Relaxed structures: C2/m CuAl(001) on F-43m CuI(110)

2 cells of CuAl(001) on 2 of CuI(110), with [010] along [1-10]; the film is strained by +4.2% and +0.3% in the plane and −1.2% along its normal. The learned potential PET-MAD placed the film on the substrate, for up to three pairs of terminations. DFT then relaxed up to 6 Å on each side of the interface, with the rest of the substrate held and the rest of the film rigid, and the same atoms of each slab alone.

The interface (30 Al, 48 Cu and 18 I atoms), relaxed in r2SCAN+rVV10:
96
Lattice="4.2321 0 0 0 11.9703 0 0 0 48" pbc="T T F"
I 2.1 1.431 6.942
I 2.1 7.417 6.942
Cu 4.214 0.667 8.133
Cu 4.214 6.653 8.133
Cu 2.138 2.717 9.124
Cu 2.138 8.703 9.124
I 0.013 4.346 9.256
I 0.013 10.332 9.256
Cu 0.006 5.941 11.257
Cu 0.006 11.926 11.257
I 2.12 1.448 11.379
I 2.12 7.434 11.379
Cu 2.116 2.993 13.453
I 0 4.489 13.453
Cu 2.116 8.978 13.453
I 0 10.474 13.453
Cu 0 0 15.569
I 2.116 1.496 15.569
Cu 0 5.985 15.569
I 2.116 7.481 15.569
Cu 2.116 2.993 17.685
I 0 4.489 17.685
Cu 2.116 8.978 17.685
I 0 10.474 17.685
I 2.139 1.449 19.758
Cu 4.199 5.93 19.85
I 2.089 7.437 19.759
Cu 0.029 11.912 19.852
Cu 2.126 3.128 21.683
Cu 2.095 9.114 21.686
I 0.002 4.519 21.992
I 4.219 10.504 21.998
I 1.672 1.497 23.824
I 2.544 7.479 23.825
Cu 1.066 3.193 25.827
Cu 3.146 9.177 25.827
Cu 3.151 5.61 25.869
Cu 1.061 11.597 25.868
Cu 3.222 1.4 25.961
Cu 0.99 7.385 25.961
Al 3.176 3.444 27.183
Al 1.04 5.328 27.159
Al 1.036 9.43 27.182
Al 3.172 11.313 27.159
Al 1.045 1.423 27.594
Al 3.167 7.408 27.595
Cu 3.165 5.208 28.841
Cu 1.047 11.193 28.841
Cu 1.045 3.617 28.883
Cu 3.167 9.603 28.883
Al 3.16 0 30.079
Cu 1.04 1.409 30.106
Al 3.16 2.838 30.131
Al 1.052 5.986 30.08
Cu 3.171 7.394 30.106
Al 1.051 8.824 30.131
Cu 1.047 3.583 31.419
Cu 3.165 5.199 31.366
Cu 3.163 9.568 31.419
Cu 1.048 11.184 31.366
Al 1.051 1.478 32.667
Al 3.167 7.463 32.667
Al 1.05 5.45 32.875
Al 3.166 11.435 32.875
Al 3.163 3.441 33.084
Al 1.047 9.426 33.084
Cu 3.165 1.335 34.33
Cu 1.049 7.32 34.33
Cu 3.164 5.703 34.384
Cu 1.048 11.688 34.384
Al 1.049 2.071 35.614
Cu 3.164 3.494 35.647
Al 3.165 8.056 35.614
Cu 1.048 9.479 35.647
Al 1.048 4.915 35.68
Al 3.164 10.901 35.68
Cu 3.164 1.299 36.922
Cu 3.162 5.672 36.932
Cu 1.048 7.284 36.922
Cu 1.046 11.657 36.932
Al 3.17 3.554 38.149
Al 1.054 9.539 38.149
Al 1.052 1.585 38.382
Al 3.168 7.57 38.382
Al 1.052 5.518 38.621
Al 3.168 11.503 38.621
Cu 3.159 1.869 39.971
Cu 1.043 3.397 39.959
Cu 1.043 7.855 39.971
Cu 3.159 9.382 39.959
Al 3.159 4.293 40.902
Al 1.042 10.278 40.902
Al 1.042 1.032 41.079
Cu 1.041 5.642 41.076
Al 3.158 7.017 41.079
Cu 3.157 11.627 41.076

The strained slab of C2/m CuAl(001) alone (30 Al and 30 Cu atoms), relaxed in r2SCAN+rVV10:
60
Lattice="4.2321 0 0 0 11.9703 0 0 0 28" pbc="T T F"
Cu 3.165 1.632 6.636
Cu 1.048 3.125 6.577
Cu 1.049 7.617 6.635
Cu 3.165 9.11 6.576
Al 3.164 3.864 7.329
Al 1.049 9.847 7.331
Al 1.048 5.428 7.58
Al 3.165 11.413 7.579
Al 1.049 1.188 7.925
Al 3.165 7.173 7.925
Cu 1.048 3.56 9.247
Cu 3.164 9.545 9.247
Cu 3.165 5.153 9.305
Cu 1.049 11.138 9.305
Cu 1.048 1.401 10.505
Al 3.164 2.83 10.486
Al 1.049 5.959 10.46
Cu 3.164 7.386 10.505
Al 1.048 8.815 10.486
Al 3.165 11.944 10.46
Cu 1.047 3.569 11.822
Cu 3.165 5.186 11.768
Cu 3.163 9.554 11.822
Cu 1.049 11.171 11.768
Al 1.051 1.465 13.069
Al 3.167 7.45 13.069
Al 1.05 5.436 13.278
Al 3.166 11.421 13.278
Al 3.163 3.427 13.487
Al 1.047 9.412 13.487
Cu 3.165 1.321 14.732
Cu 1.049 7.306 14.732
Cu 3.164 5.689 14.786
Cu 1.048 11.674 14.786
Al 1.05 2.057 16.016
Cu 3.165 3.48 16.049
Al 3.166 8.042 16.016
Cu 1.049 9.465 16.049
Al 1.049 4.902 16.083
Al 3.165 10.887 16.083
Cu 3.164 1.286 17.325
Cu 3.163 5.658 17.334
Cu 1.048 7.271 17.325
Cu 1.046 11.643 17.334
Al 3.171 3.54 18.552
Al 1.055 9.525 18.552
Al 1.053 1.571 18.784
Al 3.169 7.557 18.784
Al 1.052 5.505 19.023
Al 3.168 11.49 19.023
Cu 3.159 1.856 20.373
Cu 1.043 3.383 20.361
Cu 1.043 7.841 20.373
Cu 3.159 9.368 20.361
Al 3.159 4.28 21.304
Al 1.043 10.265 21.304
Al 1.043 1.018 21.482
Cu 1.041 5.628 21.478
Al 3.159 7.003 21.482
Cu 3.157 11.613 21.478

The interface (30 Al, 48 Cu and 18 I atoms), relaxed in r2SCAN+rVV10:
96
Lattice="4.2321 0 0 0 11.9703 0 0 0 48" pbc="T T F"
I 2.1 1.431 7.125
I 2.1 7.417 7.125
Cu 4.214 0.667 8.316
Cu 4.214 6.653 8.316
Cu 2.138 2.717 9.307
Cu 2.138 8.703 9.307
I 0.013 4.346 9.44
I 0.013 10.332 9.44
Cu 0.006 5.941 11.441
Cu 0.006 11.926 11.441
I 2.12 1.448 11.563
I 2.12 7.434 11.563
Cu 2.116 2.993 13.637
I 0 4.489 13.637
Cu 2.116 8.978 13.637
I 0 10.474 13.637
Cu 0 0 15.753
I 2.116 1.496 15.753
Cu 0 5.985 15.753
I 2.116 7.481 15.753
Cu 2.116 2.993 17.869
I 0 4.489 17.869
Cu 2.116 8.978 17.869
I 0 10.474 17.869
I 2.144 1.476 19.946
I 2.089 7.454 19.94
Cu 4.205 5.97 20
Cu 0.028 11.963 19.995
Cu 1.988 8.971 22.038
Cu 2.237 2.988 22.053
I 0.105 4.472 22.103
I 4.122 10.455 22.092
I 1.671 1.365 23.983
I 2.562 7.368 23.979
Cu 1.059 5.236 24.537
Cu 3.223 11.231 24.539
Cu 1.111 3.21 25.896
Cu 3.214 4.654 25.902
Cu 3.161 9.198 25.895
Cu 1.059 10.642 25.902
Al 1.083 5.521 27.017
Al 3.19 11.507 27.02
Al 3.209 2.418 27.135
Al 1.063 8.402 27.132
Cu 1.061 0.992 27.176
Cu 3.213 6.977 27.174
Cu 1.089 3.172 28.412
Cu 3.188 4.833 28.429
Cu 3.182 9.156 28.411
Cu 1.085 10.818 28.428
Al 1.082 1.109 29.709
Al 3.191 7.094 29.708
Al 1.075 5.055 29.867
Al 3.198 11.038 29.868
Al 3.199 3.017 30.071
Al 1.074 9.002 30.071
Cu 3.195 0.935 31.324
Cu 1.079 6.92 31.324
Cu 3.194 5.303 31.378
Cu 1.078 11.288 31.378
Al 1.079 1.671 32.608
Cu 3.195 3.094 32.641
Al 3.196 7.656 32.608
Cu 1.079 9.079 32.641
Al 1.078 4.516 32.675
Al 3.195 10.501 32.675
Cu 3.195 0.885 33.904
Cu 1.079 6.87 33.904
Cu 3.193 5.253 33.957
Cu 1.077 11.238 33.957
Al 3.197 3.149 35.205
Al 1.081 9.134 35.205
Al 1.08 1.135 35.413
Al 3.196 7.12 35.413
Al 1.077 5.112 35.622
Al 3.193 11.097 35.622
Cu 3.192 1.384 36.879
Cu 1.078 3.011 36.871
Cu 1.075 7.37 36.879
Cu 3.194 8.996 36.871
Al 3.194 3.749 38.101
Al 1.078 9.735 38.101
Al 1.076 0.643 38.164
Cu 1.072 5.194 38.152
Al 3.192 6.629 38.164
Cu 3.188 11.179 38.152
Cu 3.193 1.407 39.507
Cu 1.079 3 39.484
Cu 1.077 7.392 39.507
Cu 3.195 8.985 39.484
Al 1.079 5.198 40.732
Al 3.195 11.183 40.732
Al 1.076 0.949 40.944
Al 3.194 3.484 40.911
Al 3.192 6.934 40.944
Al 1.078 9.469 40.911

The strained slab of C2/m CuAl(001) alone (30 Al and 30 Cu atoms), relaxed in r2SCAN+rVV10:
60
Lattice="4.2321 0 0 0 11.9703 0 0 0 28" pbc="T T F"
Cu 1.081 3.335 6.53
Cu 3.197 4.644 6.531
Cu 3.197 9.321 6.53
Cu 1.081 10.63 6.53
Al 3.196 2.394 7.534
Al 1.08 5.609 7.489
Al 1.08 8.379 7.533
Al 3.196 11.595 7.489
Cu 1.081 1 7.66
Cu 3.197 6.985 7.66
Cu 1.079 3.158 8.979
Cu 3.194 4.837 8.988
Cu 3.195 9.143 8.978
Cu 1.078 10.822 8.987
Al 1.077 1.093 10.208
Al 3.194 7.079 10.208
Al 1.078 5.085 10.358
Al 3.193 11.069 10.358
Al 3.194 3.002 10.575
Al 1.078 8.987 10.575
Cu 3.193 0.935 11.842
Cu 1.077 6.92 11.842
Cu 3.192 5.303 11.896
Cu 1.076 11.288 11.896
Al 1.077 1.671 13.126
Al 3.193 7.656 13.126
Cu 3.192 3.094 13.159
Al 1.076 4.516 13.192
Cu 1.076 9.079 13.159
Al 3.192 10.501 13.192
Cu 3.193 0.885 14.421
Cu 1.077 6.87 14.421
Cu 3.191 5.253 14.475
Cu 1.075 11.239 14.475
Al 3.195 3.149 15.722
Al 1.079 9.134 15.722
Al 1.078 1.135 15.931
Al 3.194 7.121 15.931
Al 1.075 5.112 16.14
Al 3.191 11.097 16.14
Cu 3.19 1.385 17.396
Cu 1.076 3.011 17.388
Cu 1.073 7.37 17.396
Cu 3.192 8.996 17.388
Al 3.192 3.75 18.619
Al 1.076 9.735 18.619
Al 1.074 0.644 18.682
Cu 1.07 5.194 18.669
Al 3.19 6.629 18.682
Cu 3.186 11.179 18.669
Cu 3.191 1.407 20.024
Cu 1.077 3 20.002
Cu 1.075 7.392 20.024
Cu 3.193 8.985 20.002
Al 1.077 5.199 21.25
Al 3.193 11.184 21.25
Al 3.192 3.484 21.428
Al 1.076 9.47 21.428
Al 1.074 0.949 21.461
Al 3.19 6.934 21.461

The interface (30 Al, 48 Cu and 18 I atoms), relaxed in r2SCAN+rVV10:
96
Lattice="4.2321 0 0 0 11.9703 0 0 0 48" pbc="T T F"
I 2.1 1.431 6.794
I 2.1 7.417 6.794
Cu 4.214 0.667 7.985
Cu 4.214 6.653 7.985
Cu 2.138 2.717 8.976
Cu 2.138 8.703 8.976
I 0.013 4.346 9.108
I 0.013 10.332 9.108
Cu 0.006 5.941 11.11
Cu 0.006 11.926 11.11
I 2.12 1.448 11.232
I 2.12 7.434 11.232
Cu 2.116 2.993 13.306
I 0 4.489 13.306
Cu 2.116 8.978 13.306
I 0 10.474 13.306
Cu 0 0 15.422
I 2.116 1.496 15.422
Cu 0 5.985 15.422
I 2.116 7.481 15.422
Cu 2.116 2.993 17.538
I 0 4.489 17.538
Cu 2.116 8.978 17.538
I 0 10.474 17.538
I 2.106 1.469 19.6
I 2.102 7.411 19.62
Cu 4.217 5.961 19.669
Cu 4.222 11.92 19.702
Cu 2.095 2.985 21.686
Cu 2.092 8.961 21.701
I 4.209 10.377 21.725
I 4.21 4.45 21.888
I 2.067 1.071 23.467
I 2.097 7.477 23.793
Cu 4.128 4.801 24.479
Cu 4.178 0.776 25.011
Al 2.052 9.038 26.06
Al 4.157 3.077 26.167
Cu 2.041 4.606 26.18
Cu 4.17 10.516 26.258
Al 2.053 11.863 26.281
Al 4.16 5.982 26.574
Cu 4.163 0.801 27.442
Cu 2.042 2.439 27.443
Cu 4.163 8.409 27.438
Cu 2.044 6.821 27.523
Al 2.042 4.718 28.702
Al 4.16 10.712 28.764
Al 4.157 2.729 28.904
Al 2.044 8.735 28.917
Al 2.044 0.659 29.138
Al 4.159 6.692 29.238
Cu 2.042 2.945 30.394
Cu 4.159 4.563 30.436
Cu 4.159 8.944 30.433
Cu 2.043 10.566 30.425
Cu 2.042 0.781 31.701
Al 4.158 2.203 31.734
Al 2.043 5.343 31.667
Cu 4.158 6.766 31.701
Al 2.042 8.188 31.734
Al 4.159 11.328 31.667
Cu 2.041 2.94 33.016
Cu 4.159 4.557 32.963
Cu 4.157 8.925 33.016
Cu 2.042 10.542 32.963
Al 2.045 0.836 34.264
Al 4.161 6.821 34.264
Al 2.044 4.807 34.472
Al 4.16 10.792 34.472
Al 4.157 2.799 34.681
Al 2.041 8.784 34.681
Cu 4.159 0.692 35.927
Cu 2.043 6.677 35.927
Cu 4.158 5.06 35.981
Cu 2.042 11.046 35.981
Al 2.043 1.441 37.248
Cu 4.156 2.862 37.24
Al 4.159 7.426 37.248
Cu 2.04 8.847 37.24
Al 2.042 4.28 37.272
Al 4.159 10.265 37.272
Cu 4.156 5.08 38.439
Cu 2.04 11.065 38.439
Cu 4.157 0.697 38.496
Cu 2.041 6.682 38.496
Al 4.156 3.051 39.821
Al 2.04 9.036 39.821
Al 2.041 4.845 40.157
Al 4.157 10.83 40.157
Al 2.045 0.547 40.284
Al 4.161 6.532 40.284
Cu 2.041 2.693 41.149
Cu 4.157 8.678 41.149
Cu 4.16 1.143 41.228
Cu 2.044 7.128 41.228

The strained slab of C2/m CuAl(001) alone (30 Al and 30 Cu atoms), relaxed in r2SCAN+rVV10:
60
Lattice="4.2321 0 0 0 11.9703 0 0 0 28" pbc="T T F"
Al 4.15 3.165 6.541
Cu 2.034 4.532 6.529
Al 2.034 9.15 6.541
Cu 4.15 10.517 6.529
Al 4.15 5.878 6.718
Al 2.034 11.863 6.718
Cu 2.034 2.337 7.614
Cu 4.151 8.322 7.614
Cu 4.151 0.785 7.653
Cu 2.034 6.771 7.653
Al 2.036 4.669 8.985
Al 4.152 10.654 8.985
Al 4.151 2.618 9.214
Al 2.035 8.603 9.214
Al 2.036 0.646 9.443
Al 4.152 6.631 9.443
Cu 2.035 2.901 10.679
Cu 4.151 4.517 10.665
Cu 4.151 8.886 10.679
Cu 2.035 10.502 10.665
Al 2.036 5.272 11.92
Al 4.152 11.257 11.92
Cu 2.035 0.71 11.953
Al 4.151 2.131 11.986
Cu 4.151 6.695 11.953
Al 2.035 8.117 11.986
Cu 4.151 4.486 13.216
Cu 2.035 10.471 13.216
Cu 2.033 2.869 13.269
Cu 4.149 8.854 13.269
Al 2.037 0.765 14.517
Al 4.153 6.75 14.517
Al 2.036 4.736 14.725
Al 4.152 10.721 14.725
Al 4.149 2.728 14.934
Al 2.033 8.713 14.934
Cu 4.151 0.621 16.179
Cu 4.151 4.989 16.233
Cu 2.035 6.606 16.179
Cu 2.034 10.974 16.233
Al 2.035 1.37 17.5
Cu 4.148 2.791 17.493
Al 2.035 4.208 17.525
Al 4.151 7.355 17.5
Cu 2.032 8.776 17.493
Al 4.151 10.194 17.525
Cu 4.15 0.625 18.749
Cu 4.149 5.009 18.691
Cu 2.034 6.611 18.749
Cu 2.032 10.994 18.691
Al 4.149 2.98 20.073
Al 2.033 8.965 20.073
Al 2.033 4.773 20.409
Al 4.149 10.759 20.409
Al 2.037 0.476 20.536
Al 4.153 6.461 20.536
Cu 2.033 2.622 21.401
Cu 4.149 8.607 21.401
Cu 4.153 1.072 21.48
Cu 2.037 7.057 21.48
